Relaxed structures: P42/mnm MoO2(101) on Ccce AuSn4(001)

4 cells of MoO2(101) on 3 of AuSn4(001), with [10-1] along [310]; the film is strained by +4.4% and +0.5% in the plane and −1.7% along its normal. The learned potential PET-MAD placed the film on the substrate, for up to three pairs of terminations. DFT then relaxed up to 6 Å on each side of the interface, with the rest of the substrate held and the rest of the film rigid, and the same atoms of each slab alone.

The interface (12 Au, 40 Mo, 80 O and 48 Sn atoms), relaxed in r2SCAN+rVV10:
180
Lattice="9.7989 5.9015 0 -9.7989 5.9015 0 0 0 38.4" pbc="T T F"
Sn -1.249 1.385 7.121
Sn -2.001 4.513 7.13
Sn 4.531 4.513 7.13
Sn -4.515 7.287 7.121
Sn 2.018 7.287 7.121
Sn 1.265 10.415 7.13
Au -6.528 5.909 8.343
Au 0.005 5.909 8.343
Au 6.537 5.909 8.343
Sn 1.023 1.556 9.038
Sn -4.283 4.354 9.037
Sn 2.25 4.354 9.037
Sn -2.243 7.458 9.038
Sn 4.289 7.458 9.038
Sn -1.017 10.255 9.037
Sn -2.091 1.577 10.306
Sn -1.173 4.329 10.297
Sn 5.359 4.329 10.297
Sn -5.357 7.479 10.306
Sn 1.175 7.479 10.306
Sn 2.093 10.23 10.297
Au 0 0.001 11.321
Au -3.266 5.902 11.321
Au 3.266 5.902 11.321
Sn 2.198 1.545 12.389
Sn -5.464 4.356 12.389
Sn 1.068 4.356 12.389
Sn -1.068 7.447 12.389
Sn 5.464 7.447 12.389
Sn -2.198 10.258 12.389
Sn -1.068 1.545 13.485
Sn -2.198 4.356 13.485
Sn 4.335 4.356 13.485
Sn -4.335 7.447 13.485
Sn 2.198 7.447 13.485
Sn 1.068 10.258 13.485
Au 0.063 5.796 14.558
Au -6.58 5.946 14.559
Au 6.506 5.949 14.691
Sn -2.06 7.462 15.387
Sn -4.429 4.325 15.464
Sn -1.157 10.262 15.604
Sn 1.094 1.65 15.665
Sn 2.255 4.389 15.738
Sn 4.341 7.461 15.679
Sn -5.49 7.69 16.636
Sn 1.007 7.453 16.72
Sn 2.224 10.248 16.735
Sn -0.962 4.309 16.869
Sn -2.253 1.506 17.148
Sn 5.551 4.557 17.096
Au -3.249 5.972 17.365
Au -9.696 5.908 17.68
Au 3.23 6.04 17.9
Sn -5.263 4.747 18.644
Sn -1.33 7.373 18.662
Sn -7.367 6.951 18.756
Sn -1.787 10.303 18.862
Sn 5.157 7.641 18.996
Sn 0.899 5.233 19.057
O 0.142 2.397 20.879
O 2.577 3.86 20.877
O 5.087 5.232 20.852
O -2.313 6.803 20.922
O 7.452 6.885 20.863
O 0.145 8.363 20.921
O 2.604 9.713 20.859
O -4.796 5.389 20.959
Mo -5.371 3.479 21.249
Mo 1.958 2.067 21.282
Mo 3.231 5.569 21.28
Mo -0.407 6.496 21.283
Mo -1.664 2.549 21.413
Mo 6.832 4.947 21.369
Mo 0.817 10.008 21.377
Mo -4.099 7.001 21.461
O -3.217 3.518 21.979
O -0.563 4.74 22.001
O -7.913 6.189 22.007
O 1.696 6.492 22.019
O 4.308 7.58 21.998
O -5.642 7.964 21.997
O -3.035 9.107 21.968
O -0.759 10.92 22.027
O -1.074 1.943 23.115
O 1.629 3.015 23.125
O -5.721 4.414 23.105
O 3.811 4.9 23.077
O 6.562 5.971 23.084
O -0.816 7.42 23.13
O 1.362 9.323 23.112
O -3.537 6.36 23.169
Mo 3.578 3.006 23.806
Mo -0.055 3.752 23.799
Mo -3.784 4.412 23.833
Mo -7.398 5.21 23.794
Mo 8.488 5.906 23.83
Mo 4.808 6.673 23.791
Mo 1.13 7.408 23.813
Mo -2.502 8.133 23.823
O -4.149 2.543 24.328
O -1.858 4.341 24.339
O 0.758 5.512 24.34
O -9.193 5.813 24.349
O -6.588 6.983 24.327
O -4.298 8.774 24.338
O -1.694 9.928 24.337
O 3.046 7.286 24.352
O 0.074 2.578 25.421
O 2.678 3.738 25.418
O -4.677 5.187 25.426
O 4.975 5.52 25.419
O 7.575 6.68 25.422
O -2.377 6.997 25.436
O 0.228 8.159 25.425
O 2.524 9.95 25.425
Mo -0.305 0.659 25.965
Mo 4.595 3.61 25.965
Mo 0.921 4.347 25.968
Mo -2.754 5.085 25.965
Mo -6.429 5.822 25.968
Mo 5.82 7.298 25.968
Mo 2.145 8.036 25.965
Mo -1.529 8.773 25.968
O -3.029 3.161 26.642
O 1.87 6.112 26.642
O -5.479 7.587 26.642
O -0.58 10.538 26.642
O -0.823 5.09 26.68
O -8.172 6.565 26.68
O 4.077 8.04 26.68
O -3.273 9.516 26.68
O -0.807 1.558 27.71
O 1.404 3.459 27.744
O 4.092 4.509 27.71
O -5.945 4.935 27.744
O -3.257 5.984 27.71
O 6.304 6.41 27.744
O -1.045 7.886 27.744
O 1.643 8.935 27.71
Mo 1.116 1.632 28.438
Mo -2.504 2.241 28.439
Mo 6.015 4.583 28.438
Mo 2.395 5.192 28.439
Mo -1.334 6.059 28.438
Mo -4.954 6.667 28.439
Mo 3.565 9.009 28.438
Mo -0.055 9.618 28.439
O -4.298 2.909 28.975
O -1.7 4.083 28.957
O -9.05 5.559 28.957
O 0.601 5.859 28.975
O 3.199 7.034 28.957
O -6.748 7.335 28.975
O -4.15 8.509 28.957
O -1.848 10.285 28.975
O 2.605 4.117 30.144
O -4.745 5.592 30.144
O 7.504 7.067 30.144
O 0.155 8.543 30.144
O 0.288 2.37 30.157
O 5.187 5.321 30.157
O -2.162 6.796 30.157
O 2.738 9.747 30.157
Mo 2.233 2.021 30.59
Mo -1.587 3.083 30.562
Mo -5.116 3.496 30.59
Mo 7.132 4.972 30.59
Mo 3.313 6.034 30.562
Mo -0.217 6.447 30.59
Mo -4.036 7.509 30.562
Mo 0.863 10.46 30.562
O -0.701 4.769 31.241
O -8.05 6.244 31.241
O 4.199 7.72 31.241
O -3.15 9.195 31.241
O -3.252 3.48 31.292
O 1.647 6.43 31.292
O -5.702 7.906 31.292
O -0.803 10.857 31.292

The strained slab of P42/mnm MoO2(101) alone (40 Mo and 80 O atoms), relaxed in r2SCAN+rVV10:
120
Lattice="9.7989 5.9015 0 -9.7989 5.9015 0 0 0 24" pbc="T T F"
O 0.24 2.38 6.824
O 2.658 3.887 6.829
O 5.139 5.332 6.824
O -4.69 5.362 6.83
O -2.209 6.806 6.823
O 7.558 6.837 6.829
O 0.21 8.312 6.829
O 2.69 9.756 6.823
Mo 1.993 2.098 7.348
Mo -5.356 3.573 7.348
Mo 6.893 5.049 7.348
Mo -0.457 6.524 7.348
Mo -1.593 2.557 7.366
Mo 3.306 5.508 7.366
Mo -4.042 6.983 7.366
Mo 0.857 9.934 7.366
O -3.106 3.537 7.913
O -0.47 4.745 7.916
O -7.819 6.221 7.916
O 1.793 6.489 7.912
O 4.43 7.696 7.916
O -5.556 7.963 7.913
O -2.92 9.172 7.916
O -0.656 10.914 7.912
O 1.716 3.012 9.047
O -5.633 4.487 9.046
O 6.616 5.962 9.047
O -0.733 7.437 9.047
O -0.963 1.942 9.069
O 3.936 4.893 9.069
O -3.413 6.368 9.069
O 1.487 9.318 9.068
Mo 3.667 2.97 9.782
Mo -0.002 3.746 9.778
Mo -3.682 4.446 9.782
Mo -7.351 5.221 9.778
Mo 8.567 5.921 9.782
Mo 4.897 6.696 9.778
Mo 1.218 7.396 9.782
Mo -2.452 8.172 9.778
O -4.055 2.571 10.287
O -1.764 4.357 10.296
O 0.844 5.522 10.287
O -9.113 5.833 10.296
O -6.505 6.997 10.287
O 3.136 7.308 10.296
O -4.213 8.783 10.297
O -1.605 9.948 10.287
O 0.152 2.579 11.379
O 2.756 3.732 11.364
O -4.593 5.207 11.365
O 5.052 5.529 11.379
O 7.656 6.683 11.364
O -2.297 7.005 11.379
O 0.306 8.158 11.365
O 2.602 9.956 11.379
Mo -0.225 0.671 11.922
Mo 4.674 3.621 11.922
Mo 1 4.359 11.924
Mo -2.675 5.097 11.922
Mo -6.349 5.834 11.924
Mo 5.899 7.309 11.924
Mo 2.225 8.047 11.922
Mo -1.45 8.785 11.924
O -2.95 3.173 12.599
O -0.743 5.102 12.637
O 1.95 6.124 12.599
O -8.093 6.577 12.637
O -5.4 7.599 12.599
O 4.156 8.052 12.637
O -3.193 9.528 12.637
O -0.5 10.55 12.599
O -0.728 1.57 13.667
O 1.484 3.471 13.701
O 4.172 4.521 13.667
O -5.865 4.947 13.701
O -3.177 5.996 13.667
O 6.383 6.422 13.701
O -0.966 7.897 13.701
O 1.722 8.947 13.667
Mo 1.195 1.644 14.395
Mo -2.425 2.253 14.396
Mo 6.094 4.595 14.395
Mo 2.474 5.204 14.396
Mo -1.255 6.07 14.395
Mo -4.875 6.679 14.396
Mo 3.645 9.021 14.395
Mo 0.025 9.63 14.396
O -4.219 2.92 14.932
O -1.621 4.095 14.914
O -8.97 5.571 14.914
O 0.681 5.871 14.932
O 3.279 7.046 14.914
O -6.668 7.346 14.932
O -4.071 8.521 14.914
O -1.769 10.297 14.932
O 0.367 2.382 16.114
O 2.684 4.129 16.101
O 5.267 5.333 16.114
O -4.665 5.604 16.101
O -2.082 6.808 16.114
O 7.584 7.079 16.101
O 0.234 8.555 16.101
O 2.817 9.759 16.114
Mo 2.312 2.033 16.547
Mo -1.507 3.095 16.518
Mo -5.037 3.508 16.547
Mo 7.212 4.984 16.547
Mo 3.392 6.046 16.518
Mo -0.138 6.459 16.547
Mo -3.957 7.521 16.518
Mo 0.942 10.472 16.518
O -3.173 3.491 17.249
O -0.621 4.781 17.198
O -7.97 6.256 17.198
O 1.726 6.442 17.249
O 4.278 7.731 17.198
O -5.623 7.918 17.249
O -3.071 9.207 17.198
O -0.723 10.868 17.249
